Relaxed structures from a DFT study of these cases:
- W on Ga's site with added H near the interface of amorphous HfO2 on amorphous InGa3Zn2O8
- W on Ga's site near the interface of amorphous HfO2 on amorphous InGa3Zn2O8

They can include metastable forms and reference structures, such as a clean host or a free molecule. Learned potentials proposed many of the starting structures, and made any amorphous part.

A periodic cell (Ga29HHf40In10O160WZn20, charge +4), relaxed in r2SCAN:
261
Lattice="11 0 0 0 11 0 0 0 25.96" pbc="T T T"
Ga 0.884 4.87 0.186
O 0.611 1.358 0.434
Ga 1.833 9.329 0.528
O 4.351 10.919 0.642
O 4.545 5.694 0.735
O 0.581 8.009 0.812
Zn 4.827 1.815 0.93
O 3.466 8.418 0.892
In 9.7 2.41 1.03
O 10.278 5.801 0.97
O 7.703 9.914 1.34
Zn 7.29 0.799 1.711
O 1.835 5.544 1.68
O 7.228 5.806 1.697
Zn 7.132 7.905 1.734
In 9.808 9.81 1.801
O 1.048 10.334 1.921
Zn 5.734 4.524 1.991
Ga 1.422 1.267 2.143
O 3.205 1.929 2.107
O 6.223 2.575 2.126
Ga 4.534 9.725 2.075
Zn 2.702 3.805 2.3
Ga 0.468 6.779 2.293
O 9.111 7.763 2.287
O 9.358 0.842 2.448
In 3.453 6.775 2.393
O 0.806 3.083 2.513
Ga 8.941 5.495 2.5
O 8.91 3.625 2.559
O 5.287 8.031 2.788
O 5.779 0.019 2.977
O 1.661 7.837 3.22
O 4.173 4.753 3.277
O 3.371 10.104 3.474
Zn 7.516 2.8 3.6
O 10.597 5.736 3.583
Zn 4.06 0.973 3.664
Ga 1.513 9.657 3.703
Ga 0.329 4.088 3.99
O 10.285 9.626 4.011
O 1.169 0.688 4.06
O 8.17 6.019 4.241
In 9.044 7.928 4.405
Ga 6.733 10.55 4.441
In 10.061 0.769 4.454
Ga 5.446 7.78 4.633
O 3.565 6.9 4.684
O 7.079 8.787 4.738
O 7.994 0.88 4.939
O 10.339 2.887 5.02
O 1.825 4.595 5.035
Ga 3.652 5.041 5.041
O 6.572 3.473 5.121
O 3.592 1.964 5.202
Ga 7.216 5.124 5.455
O 5.773 6.236 5.632
O 1.652 9.352 5.607
O 5.815 0.142 5.938
Ga 2.74 7.959 5.941
In 1.879 1.135 6.01
Zn 4.96 2.84 6.117
O 4.537 8.597 6.287
O 9.783 7.79 6.362
O 10.733 0.257 6.541
Zn 10.977 9.274 6.566
Ga 7.371 0.997 6.728
Ga 10.417 3.169 6.812
O 3.834 4.488 6.899
Zn 1.684 5.14 6.921
Ga 4.677 10.274 7.046
O 8.062 5.119 7.135
O 10.787 4.915 7.239
Ga 9.534 6.253 7.248
Zn 5.585 7.143 7.297
O 3.024 -0.001 7.42
O 1.063 2.52 7.383
O 2.048 7.07 7.419
O 6.164 2.206 7.514
O 8.985 2.198 7.543
O 8.189 10.657 7.84
Ga 9.842 0.508 8.17
O 7.106 7.597 8.359
In 7.486 3.552 8.452
O 5.6 10.321 8.626
O 0.358 9.814 8.664
O 4.463 6.564 8.769
Ga 4.126 4.617 8.883
Ga 7.264 9.354 8.859
Ga 2.163 10.349 8.9
Zn 5.347 1.385 9.132
Zn 1.714 2.673 9.132
O 9.871 6.746 9.069
Ga 2.716 7.206 9.19
O 3.732 2.829 9.281
O 5.999 4.595 9.623
O 3.243 9.015 9.607
O 2.44 5.417 9.787
O 9.03 4.079 9.941
O 1.99 0.786 10.007
O 9.86 0.771 10.016
O 7.088 2.05 9.97
In 6.116 6.718 10.12
O 8.845 9.075 10.249
Ga 10.658 9.07 10.199
W 9.411 5.724 10.454
H 0.73 6.824 10.536
O 1.058 7.731 10.47
O 6.331 8.871 10.586
Ga 4.671 9.799 10.709
O 4.841 0.62 10.826
O 0.883 3.216 10.8
Ga 8.295 1.073 10.965
Zn 0.536 0.699 11.17
O 7.974 6.372 11.216
In 3.385 1.927 11.339
Zn 6.754 3.349 11.387
Ga 1.847 4.7 11.53
O 10.791 5.578 11.581
O 4.963 6.728 11.839
Ga 7.788 9.075 11.788
O 3.492 3.926 11.902
O 0.237 9.677 11.911
O 7.625 10.862 12.195
O 8.252 2.329 12.336
In 10.173 3.148 12.334
O 4.331 9.379 12.45
Ga 4.643 5.142 12.588
Ga 1.104 8.124 12.666
O 10.821 1.243 12.805
O 1.963 6.383 12.775
O 6.163 4.178 12.904
O 2.591 0.989 12.988
Zn 5.577 8.072 13.2
O 1.069 3.798 13.316
O 7.521 8.146 13.279
O 10.507 7.521 13.489
Zn 10.355 10.459 13.528
O 9.496 4.522 13.747
Zn 3.412 10.328 13.767
Hf 0.201 5.642 13.982
Hf 7.211 0.814 14.117
O 2.059 8.69 14.18
Hf 1.345 1.927 14.258
O 5.482 1.982 14.447
O 4.324 5.348 14.432
Zn 8.831 7.493 14.572
O 8.83 10.657 14.693
Hf 3.204 7.052 14.839
Hf 5.734 3.975 14.976
O 4.936 8.063 15.01
O 0.534 0.059 15.133
O 10.626 2.455 15.283
O 6.071 10.669 15.316
O 8.093 2.133 15.36
O 1.684 5.758 15.373
O 3.252 10.714 15.642
O 2.625 2.462 15.66
O 7.257 4.99 15.681
O 10.132 5.888 15.73
Hf 9.211 3.989 15.801
Hf 9.721 0.873 16.097
Hf 4.596 1.166 16.174
O 7.94 7.798 16.235
Hf 1.491 9.612 16.314
Hf 6.189 8.924 16.527
O 5.027 3.36 16.713
O 2.704 7.772 16.67
O 0.022 8.114 16.698
O 0.174 4.03 17.096
Hf 0.771 6.238 17.147
O 10.348 10.422 17.449
Hf 2 3.117 17.456
O 5.496 7.207 17.523
O 5.978 1.13 17.632
O 8.626 4.383 17.66
Hf 7.069 5.817 17.686
Hf 9.244 8.553 17.768
O 7.636 9.823 17.812
O 9.465 1.845 17.868
O 3.514 1.804 18.025
O 2.206 10.088 18.021
O 2.343 4.999 18.084
O 5.057 9.666 18.085
Hf 3.731 8.093 18.509
O 1.002 1.777 18.59
O 8.339 6.946 18.722
Hf 5.373 2.826 18.769
Hf 10.128 3.645 18.899
O 10.811 5.776 18.914
O 6.115 4.724 18.987
O 1.7 7.553 19.047
Hf 10.179 0.453 19.241
Hf 6.502 10.953 19.277
Hf 2.762 0.471 19.448
O 10.213 8.51 19.547
O 7.014 2.091 19.78
O 3.903 6.511 19.773
Hf 1.82 5.686 20.003
O 4.73 0.941 20.066
O 8.467 10.799 20.124
O 8.891 4.539 20.216
O 3.313 9.449 20.166
O 0.823 3.905 20.285
O 0.83 10.841 20.274
O 4.344 3.476 20.423
O 9.903 2.112 20.47
Hf 9.523 6.492 20.471
Hf 1.01 8.816 20.586
O 6.224 9.754 20.981
O 2.436 1.683 21.153
Hf 7.724 3.226 21.283
Hf 4.744 5.336 21.255
O 0.45 6.808 21.307
O 8.126 7.683 21.323
Hf 0.608 2.313 21.562
O 6.691 4.907 21.838
O 2.691 5.582 21.812
Hf 8.186 9.629 21.826
Hf 4.44 9.048 21.905
Hf 4.302 2.021 22.002
O 10.344 9.462 21.971
O 5.355 7.179 22.082
O 2.337 8.438 22.197
O 9.181 5.667 22.439
O 6.309 2.147 22.495
O 4.255 10.974 22.533
O 4.296 3.971 22.907
Hf 7.294 6.658 22.926
O 8.769 2.81 22.966
Hf 1.668 6.778 23.131
O 0.476 0.949 23.247
O 0.542 3.493 23.157
O 7.301 8.673 23.507
O 8.72 10.768 23.507
Hf 10.713 10.163 23.776
Hf 9.687 4.392 23.907
O 0.358 8.206 24.009
O 4.312 8.921 24.037
O 3.218 1.745 24.067
Hf 7.164 2.159 24.395
O 3.142 6.323 24.433
O 0.343 5.796 24.537
O 5.842 5.902 24.459
Hf 3.949 10.867 24.557
O 6.099 0.296 24.665
Hf 1.307 2.173 24.698
O 8.545 6.461 24.703
Hf 4.178 4.437 24.804
O 1.926 10.326 24.963
O 8.108 3.846 25.136
Hf 7.525 9.945 25.153
Hf 4.69 7.425 25.329
O 5.485 2.981 25.401
Hf 10.2 7.355 25.416
O 10.723 3.494 25.545
O 9.629 9.405 25.531
O 2.378 3.801 25.593
Zn 7.241 5.426 25.792
O 8.227 1.196 25.887
O 6.351 8.334 25.933

A periodic cell (Ga29HHf40In10O160WZn20, charge +4), relaxed in r2SCAN:
261
Lattice="11 0 0 0 11 0 0 0 25.96" pbc="T T T"
Ga 0.891 4.89 0.159
O 0.646 1.451 0.51
Ga 1.833 9.378 0.557
O 4.384 10.951 0.644
O 4.518 5.718 0.817
O 0.591 8.037 0.782
Zn 4.815 1.861 0.944
O 10.274 5.827 0.938
O 3.459 8.461 0.94
In 9.692 2.416 1.026
O 7.702 9.948 1.312
O 1.831 5.578 1.645
Zn 7.264 0.814 1.724
O 7.2 5.828 1.682
Zn 7.142 7.941 1.75
In 9.798 9.824 1.833
O 1.02 10.364 1.934
O 3.213 1.979 2.128
O 6.205 2.636 2.122
Zn 5.673 4.574 2.081
Ga 4.539 9.78 2.111
Ga 1.431 1.322 2.219
Ga 0.477 6.81 2.25
O 9.121 7.806 2.275
Zn 2.69 3.856 2.384
O 9.359 0.856 2.473
O 8.941 3.655 2.534
Ga 8.925 5.528 2.462
In 3.446 6.807 2.51
O 0.854 3.159 2.683
O 5.293 8.086 2.825
O 5.799 0.061 3.042
O 1.656 7.852 3.23
O 3.995 4.827 3.474
O 3.343 10.18 3.464
Zn 7.558 2.809 3.58
O 10.579 5.827 3.568
Zn 4.077 1.038 3.706
Ga 1.494 9.673 3.715
O 10.342 9.596 4.049
O 1.149 0.723 4.072
Ga 0.292 4.198 4.102
O 8.136 6.066 4.157
In 10.072 0.804 4.496
In 9.182 7.845 4.452
Ga 6.792 10.625 4.513
Ga 5.578 7.857 4.652
O 7.217 8.864 4.697
O 3.571 6.994 4.82
O 8.022 1.011 4.931
O 6.555 3.533 5.011
O 10.307 3.018 5.132
O 3.569 1.989 5.261
Ga 3.407 5.161 5.279
O 1.523 4.928 5.406
Ga 7.244 5.145 5.419
O 5.901 6.365 5.64
O 1.728 9.479 5.642
O 5.907 0.242 6.024
In 1.918 0.988 6.043
Zn 5.016 2.905 6.088
Ga 2.891 8.151 6.057
O 4.683 8.729 6.319
O 10.12 7.465 6.429
O 10.71 0.172 6.494
Zn 0.037 9.229 6.624
Ga 7.47 1.172 6.765
Zn 0.726 6.103 6.813
Ga 10.485 3.228 6.924
O 4.093 4.516 6.903
O 8.137 5.111 7.03
Ga 4.822 10.36 7.173
Zn 5.702 7.219 7.306
O 3.154 0.061 7.53
O 0.945 2.235 7.465
O 6.259 2.373 7.541
O 2.139 7.309 7.537
O 9.02 2.26 7.591
Ga 8.921 6.679 7.779
O 8.285 10.75 7.765
O 7.472 7.834 7.86
O 10.658 4.765 7.963
Ga 9.936 0.568 8.156
In 7.641 3.699 8.587
O 0.461 9.814 8.662
O 5.805 10.334 8.735
Ga 4.209 4.669 8.814
O 4.743 6.679 8.811
Ga 7.496 9.406 8.791
Zn 1.844 2.743 9.003
Ga 2.229 10.396 8.983
Zn 5.414 1.542 9.12
O 10.415 6.929 9.088
O 3.749 2.856 9.292
Ga 2.886 7.329 9.314
O 8.356 5.72 9.514
O 3.471 9.147 9.562
O 5.938 4.439 9.749
O 2.857 5.547 9.87
O 9.837 0.812 9.991
O 7.181 2.031 9.964
W 10.275 5.145 9.951
Ga 10.804 8.603 9.962
O 1.913 0.883 10.056
O 8.969 9.056 10.083
O 0.832 3.995 10.217
In 6.364 6.465 10.2
O 6.499 8.587 10.439
O 9.24 3.716 10.515
O 1.436 7.846 10.565
Ga 4.952 9.802 10.587
O 4.952 0.659 10.803
Ga 8.268 0.928 10.951
Zn 0.4 0.374 11.087
In 3.403 1.834 11.309
Zn 6.696 3.226 11.388
Ga 2.026 4.88 11.426
O 10.633 5.822 11.546
Ga 7.959 8.889 11.641
O 5.164 6.481 11.912
O 0.056 9.545 11.868
O 3.407 3.793 12.01
O 7.653 10.618 12.127
Ga 1.262 8.077 12.406
O 4.676 9.398 12.375
O 8.001 2.018 12.503
In 9.803 3.069 12.52
O 10.757 1.227 12.673
Ga 4.679 4.927 12.668
O 2.026 6.237 12.771
O 2.582 0.88 12.945
O 7.766 7.631 12.931
O 6.148 3.898 13.018
H 9.863 7.599 12.989
O 0.854 3.717 13.053
Zn 5.736 7.952 13.101
Zn 10.267 10.415 13.439
O 10.687 7.538 13.498
Zn 3.468 10.208 13.579
O 9.335 4.645 13.758
Hf 0.224 5.539 13.885
O 2.195 8.568 13.957
Hf 7.152 0.82 14.085
Hf 1.285 1.874 14.115
O 4.34 5.161 14.508
Zn 8.259 6.607 14.594
O 8.759 10.726 14.627
O 5.386 1.857 14.823
Hf 3.233 6.928 14.763
O 5.046 7.836 14.901
O 0.472 0.039 15.073
O 10.517 2.458 15.11
Hf 5.787 3.851 15.13
O 6.091 10.458 15.24
O 7.989 2.182 15.347
O 1.657 5.687 15.301
O 2.397 2.609 15.542
O 3.161 10.566 15.463
O 7.327 5.103 15.563
O 10.147 5.819 15.69
Hf 9.218 3.959 15.859
Hf 9.689 0.858 16.028
O 7.993 7.846 16.064
Hf 1.475 9.545 16.202
Hf 4.672 0.595 16.333
Hf 6.21 8.748 16.433
O 2.708 7.725 16.559
O 0.031 8.07 16.682
O 5.46 3.945 17.085
O 0.104 3.95 17.083
Hf 0.748 6.196 17.091
Hf 1.971 3.08 17.388
O 10.187 10.372 17.38
O 5.486 7.192 17.595
O 6.105 1.178 17.652
O 8.485 4.273 17.681
Hf 9.177 8.456 17.695
O 4.857 9.81 17.653
O 9.505 1.844 17.802
Hf 6.864 5.604 17.842
O 3.595 1.804 17.853
O 7.505 9.644 17.882
O 2.162 10.063 17.908
O 2.308 4.974 18.009
Hf 3.667 8.103 18.445
O 1.071 1.65 18.497
O 8.269 6.835 18.643
Hf 5.368 2.8 18.839
Hf 10.097 3.623 18.915
O 10.785 5.736 18.867
O 1.683 7.536 18.986
Hf 10.221 0.42 19.159
Hf 6.582 10.987 19.28
Hf 2.755 0.451 19.365
O 6.154 4.737 19.462
O 10.159 8.43 19.5
O 3.867 6.49 19.704
O 7.021 2.087 19.827
O 4.722 0.937 19.984
Hf 1.82 5.656 19.957
O 3.401 9.447 20.049
O 8.503 10.8 20.08
O 0.851 3.848 20.211
O 8.899 4.517 20.243
O 0.846 10.754 20.185
O 9.974 2.06 20.401
O 4.221 3.439 20.413
Hf 9.482 6.492 20.435
Hf 0.942 8.759 20.546
O 6.225 9.77 20.929
O 2.408 1.592 21.106
Hf 4.763 5.329 21.201
Hf 7.637 3.301 21.317
O 0.429 6.766 21.263
O 8.093 7.679 21.302
Hf 0.612 2.294 21.554
O 2.687 5.588 21.767
Hf 8.177 9.626 21.8
Hf 4.431 9.042 21.878
O 10.331 9.44 21.928
Hf 4.247 2.015 22.016
O 6.65 4.914 22.014
O 5.333 7.184 22.03
O 2.339 8.429 22.099
O 9.159 5.698 22.44
O 6.255 2.156 22.49
O 4.26 10.962 22.517
O 8.751 2.82 22.918
O 4.259 3.972 22.892
Hf 7.274 6.687 22.954
O 0.536 3.489 23.133
Hf 1.682 6.776 23.103
O 0.464 0.95 23.245
O 7.254 8.714 23.469
O 8.724 10.764 23.47
Hf 10.704 10.157 23.745
Hf 9.688 4.394 23.873
O 3.2 1.731 24.018
O 0.384 8.219 23.973
O 4.282 8.912 24.034
Hf 7.134 2.182 24.389
O 3.13 6.348 24.433
O 0.335 5.805 24.497
O 5.799 5.943 24.496
O 6.104 0.305 24.642
Hf 3.962 10.863 24.557
Hf 1.307 2.172 24.712
O 8.516 6.533 24.712
Hf 4.179 4.47 24.779
O 1.926 10.382 24.989
O 8.09 3.884 25.079
Hf 7.525 9.957 25.141
O 5.464 2.992 25.372
Hf 10.21 7.375 25.393
Hf 4.652 7.454 25.401
O 10.712 3.509 25.527
O 2.37 3.818 25.53
O 9.633 9.422 25.495
Zn 7.23 5.443 25.791
O 8.211 1.236 25.883
O 6.336 8.363 25.928

A periodic cell (Ga29HHf40In10O160WZn20, charge +4), relaxed in r2SCAN:
261
Lattice="11 0 0 0 11 0 0 0 25.96" pbc="T T T"
Ga 0.891 4.891 0.132
O 0.661 1.456 0.519
Ga 1.829 9.401 0.555
O 4.387 10.962 0.651
O 4.52 5.731 0.832
O 0.516 8.12 0.838
Zn 4.836 1.866 0.938
O 10.283 5.841 0.924
O 3.44 8.468 0.943
In 9.729 2.421 1.04
O 7.729 9.954 1.294
O 1.836 5.596 1.613
Zn 7.293 0.817 1.708
O 7.208 5.829 1.683
Zn 7.132 7.951 1.724
In 9.826 9.809 1.805
Zn 5.683 4.573 2.046
O 1.062 10.39 1.955
O 3.234 1.995 2.131
O 6.209 2.646 2.139
Ga 4.548 9.786 2.105
Ga 1.46 1.327 2.222
Ga 0.5 6.817 2.241
Zn 2.696 3.873 2.348
O 9.082 7.799 2.277
O 9.379 0.846 2.466
O 8.96 3.666 2.535
Ga 8.935 5.544 2.454
In 3.462 6.807 2.509
O 0.862 3.161 2.667
O 5.294 8.094 2.832
O 5.826 0.066 3.027
O 1.685 7.851 3.229
O 4.001 4.826 3.465
O 10.597 5.837 3.55
O 3.379 10.191 3.482
Zn 7.567 2.831 3.576
Zn 4.114 1.059 3.697
Ga 1.538 9.674 3.714
O 1.167 0.735 4.084
Ga 0.281 4.194 4.077
O 10.358 9.59 4.05
O 8.179 6.033 4.192
In 9.16 7.86 4.415
In 10.085 0.803 4.478
Ga 6.802 10.623 4.503
Ga 5.557 7.868 4.661
O 7.211 8.861 4.728
O 3.575 6.982 4.841
O 8.04 0.99 4.941
O 10.286 3.023 5.113
O 6.594 3.511 5.052
O 3.596 2.001 5.258
Ga 3.418 5.141 5.263
O 1.537 4.903 5.371
Ga 7.242 5.141 5.435
O 5.92 6.378 5.641
O 1.752 9.469 5.641
O 5.912 0.232 6.017
In 1.937 1.021 6.035
Zn 5.028 2.91 6.107
Ga 2.892 8.129 6.087
O 4.683 8.716 6.334
O 10.132 7.484 6.372
O 10.719 0.183 6.486
Zn 0.033 9.248 6.543
Ga 7.483 1.145 6.765
Zn 0.775 6.068 6.762
Ga 10.466 3.226 6.906
O 4.095 4.526 6.908
O 8.055 5.143 7.108
Ga 4.813 10.36 7.159
Zn 5.704 7.187 7.319
O 0.957 2.28 7.433
O 3.146 0.067 7.53
O 9.024 2.24 7.607
O 6.26 2.333 7.55
Ga 8.98 6.683 7.649
O 2.105 7.301 7.56
O 8.286 10.709 7.775
O 10.599 4.828 7.864
O 7.484 7.717 8.015
Ga 9.949 0.497 8.163
In 7.606 3.662 8.6
O 0.412 9.861 8.675
O 5.783 10.301 8.723
Ga 4.191 4.696 8.832
O 4.706 6.71 8.815
Ga 7.47 9.378 8.815
Zn 1.867 2.777 8.965
Ga 2.204 10.423 8.981
Zn 5.388 1.523 9.113
O 10.312 6.96 9.08
O 3.754 2.867 9.285
Ga 2.831 7.323 9.366
O 3.395 9.148 9.604
O 5.92 4.468 9.73
O 8.393 5.439 9.769
W 10.273 5.223 9.913
O 1.88 0.924 10.033
O 9.838 0.882 10
O 7.145 2.043 9.998
O 2.883 5.556 9.95
Ga 10.775 8.66 10.006
H 9.917 2.566 10.11
O 0.839 4.097 10.091
O 8.954 9.119 10.101
In 6.317 6.482 10.222
O 9.477 3.4 10.424
O 6.486 8.595 10.443
O 1.33 7.787 10.591
Ga 4.916 9.781 10.603
O 4.911 0.64 10.771
Ga 8.238 0.932 10.985
Zn 0.43 0.387 11.137
In 3.388 1.836 11.309
Zn 6.614 3.203 11.428
Ga 1.977 4.839 11.485
O 10.557 5.756 11.551
Ga 7.952 8.913 11.658
O 5.131 6.5 11.925
O 0.038 9.566 11.869
O 3.41 3.781 12.011
O 7.61 10.638 12.132
O 4.651 9.399 12.384
O 7.965 2.035 12.517
Ga 1.121 8.037 12.477
O 10.723 1.211 12.691
In 9.771 3.049 12.658
Ga 4.651 4.948 12.683
O 1.997 6.237 12.787
O 2.531 0.866 12.912
O 7.669 7.717 12.948
O 0.864 3.725 12.967
O 6.102 3.9 13.041
Zn 5.711 7.956 13.149
Zn 10.266 10.389 13.467
O 10.641 7.479 13.567
Zn 3.419 10.191 13.573
O 9.323 4.65 13.793
Hf 0.18 5.58 13.912
O 2.149 8.591 13.966
Hf 7.142 0.812 14.118
Hf 1.284 1.895 14.114
O 4.302 5.19 14.512
Zn 8.852 7.283 14.451
O 8.764 10.707 14.639
O 5.397 1.858 14.848
Hf 3.182 6.94 14.758
O 4.983 7.864 14.928
O 0.473 0.072 15.081
O 10.509 2.51 15.07
Hf 5.729 3.879 15.172
O 6.087 10.445 15.244
O 1.642 5.681 15.326
O 8.016 2.14 15.37
O 2.401 2.625 15.529
O 3.141 10.585 15.455
O 7.271 5.013 15.693
O 10.131 5.849 15.742
Hf 9.158 4.026 15.867
Hf 9.692 0.896 16.02
O 8.033 7.903 16.045
Hf 1.46 9.552 16.2
Hf 4.665 0.58 16.334
Hf 6.205 8.725 16.425
O 2.678 7.726 16.573
O 0.015 8.087 16.7
O 5.337 3.942 17.12
O 0.116 3.955 17.094
Hf 0.75 6.21 17.107
Hf 1.98 3.096 17.384
O 10.159 10.384 17.375
O 5.499 7.18 17.597
O 4.837 9.79 17.627
O 6.097 1.171 17.655
O 8.509 4.274 17.746
Hf 9.165 8.47 17.726
O 3.581 1.778 17.848
O 9.523 1.854 17.803
Hf 6.87 5.574 17.833
O 7.476 9.628 17.905
O 2.141 10.066 17.911
O 2.313 4.978 18.026
Hf 3.671 8.095 18.438
O 1.078 1.669 18.512
O 8.266 6.83 18.645
Hf 5.351 2.785 18.844
Hf 10.121 3.627 18.923
O 10.798 5.737 18.894
O 1.689 7.536 19.003
Hf 10.227 0.429 19.148
Hf 6.589 10.988 19.278
Hf 2.756 0.447 19.358
O 6.192 4.687 19.483
O 10.162 8.424 19.518
O 3.883 6.483 19.699
O 7.024 2.073 19.825
O 4.721 0.936 19.986
Hf 1.828 5.653 19.967
O 3.411 9.444 20.044
O 8.513 10.796 20.074
O 0.873 3.846 20.239
O 0.844 10.758 20.193
O 8.949 4.519 20.305
O 9.985 2.056 20.395
O 4.21 3.44 20.418
Hf 9.486 6.499 20.452
Hf 0.947 8.763 20.547
O 6.225 9.771 20.915
O 2.422 1.567 21.114
Hf 4.773 5.331 21.198
Hf 7.617 3.317 21.289
O 0.431 6.768 21.283
O 8.091 7.684 21.316
Hf 0.627 2.268 21.538
O 2.704 5.605 21.776
Hf 8.171 9.635 21.791
Hf 4.441 9.049 21.871
O 10.33 9.427 21.938
Hf 4.254 2.015 22.013
O 6.655 4.935 22.025
O 5.324 7.188 22.034
O 2.342 8.442 22.097
O 6.258 2.169 22.494
O 9.156 5.745 22.515
O 4.289 10.965 22.525
O 8.761 2.801 22.876
O 4.265 3.974 22.894
Hf 7.26 6.713 22.973
O 0.573 3.467 23.124
Hf 1.688 6.792 23.1
O 0.467 0.948 23.248
O 7.178 8.76 23.439
O 8.72 10.767 23.464
Hf 10.703 10.16 23.741
Hf 9.735 4.338 23.811
O 3.222 1.734 24.021
O 0.425 8.24 24.005
O 4.254 8.914 24.036
Hf 7.147 2.212 24.381
O 0.323 5.809 24.48
O 5.786 5.958 24.508
O 3.115 6.34 24.451
Hf 3.983 10.868 24.558
O 6.118 0.331 24.664
Hf 1.329 2.15 24.713
Hf 4.182 4.475 24.772
O 8.438 6.735 24.771
O 8.098 3.954 24.999
O 1.935 10.422 25.002
Hf 7.525 9.953 25.121
O 5.484 3.018 25.385
Hf 10.209 7.38 25.384
Hf 4.631 7.462 25.4
O 10.718 3.504 25.512
O 2.376 3.811 25.536
O 9.638 9.449 25.481
Zn 7.258 5.484 25.779
O 8.226 1.3 25.89
O 6.288 8.407 25.941
